Relaxed structures from a DFT study of these cases:
- a 2-atom Ir cluster on Si(100)-(2×1), with one Cl on each dimer atom
- a single Ir adatom on Si(100)-(2×1), with one Cl on each dimer atom
- a 3-atom Ir cluster on Si(100)-(2×1), with one Cl on each dimer atom

They can include metastable forms and reference structures, such as a clean host or a free molecule. Learned potentials proposed many of the starting structures, and made any amorphous part.

A slab (Cl8H16Ir3Si56, net moment 1 μB), relaxed in rev-vdW-DF2 with the first 32 atoms held:
83
Lattice="10.8715 0 0 0 10.8715 0 0 0 29.4" pbc="T T F"
H 0.806 0.807 2.004
H 6.24 0.805 2
H 1.913 1.914 2.004
H 7.35 1.915 2
H 3.524 3.525 2.004
H 8.958 3.523 2
H 4.631 4.632 2.004
H 10.068 4.633 2
H 0.804 6.241 2
H 6.241 6.242 2.004
H 1.914 7.351 2
H 7.349 7.35 2.004
H 3.522 8.959 2
H 8.959 8.96 2.004
H 4.632 10.069 2
H 10.066 10.068 2.004
Si 0 0.001 2.927
Si 5.436 0.001 2.927
Si 2.718 2.719 2.927
Si 8.154 2.719 2.927
Si 0 5.437 2.927
Si 5.436 5.437 2.927
Si 2.718 8.155 2.927
Si 8.154 8.155 2.927
Si 4.077 1.36 4.286
Si 9.513 1.36 4.286
Si 1.359 4.078 4.286
Si 6.795 4.078 4.286
Si 4.077 6.796 4.286
Si 9.513 6.796 4.286
Si 1.359 9.514 4.286
Si 6.795 9.514 4.286
Si 10.864 2.714 5.642
Si 8.167 5.415 5.627
Si 2.709 5.455 5.642
Si 0.014 8.13 5.646
Si 2.72 0.015 5.675
Si 8.131 0.02 5.669
Si 5.444 2.704 5.661
Si 5.438 8.173 5.658
Si 1.371 1.419 7.027
Si 9.45 4.008 7.01
Si 4.074 4.09 6.969
Si 6.857 6.813 6.956
Si 9.516 9.5 6.961
Si 6.775 1.366 7.105
Si 1.352 6.773 7.052
Si 4.075 9.519 7.061
Si 5.495 5.441 8.247
Si 10.813 5.346 8.331
Si 0.002 10.854 8.286
Si 2.69 2.855 8.41
Si 8.194 8.146 8.373
Si 2.676 8.178 8.439
Si 5.386 0.027 8.489
Si 8.153 2.696 8.527
Si 4.153 6.785 9.619
Si 9.73 6.892 9.702
Si 6.805 9.471 9.741
Si 9.53 1.197 9.779
Si 4.012 1.483 9.794
Si 6.767 4.182 9.797
Si 1.331 9.609 9.762
Si 1.171 4.069 9.87
Ir 0.696 7.673 10.827
Si 2.23 0.532 11.003
Si 0.422 2.131 10.993
Si 4.918 3.295 11.009
Si 3.331 5.103 10.981
Si 5.785 7.757 10.958
Si 7.424 6.039 11.132
Si 8.416 10.451 11.101
Ir 1.317 5.365 11.818
Ir 9.495 6.44 12.042
Si 9.927 8.779 11.951
Cl 7.479 0.532 12.694
Cl 5.153 8.26 12.869
Cl 2.75 0.062 12.955
Cl 10.716 2.515 12.964
Cl 5.178 2.939 13.044
Cl 7.576 5.402 13.245
Cl 0.243 5.981 13.818
Cl 10.375 9.539 13.829
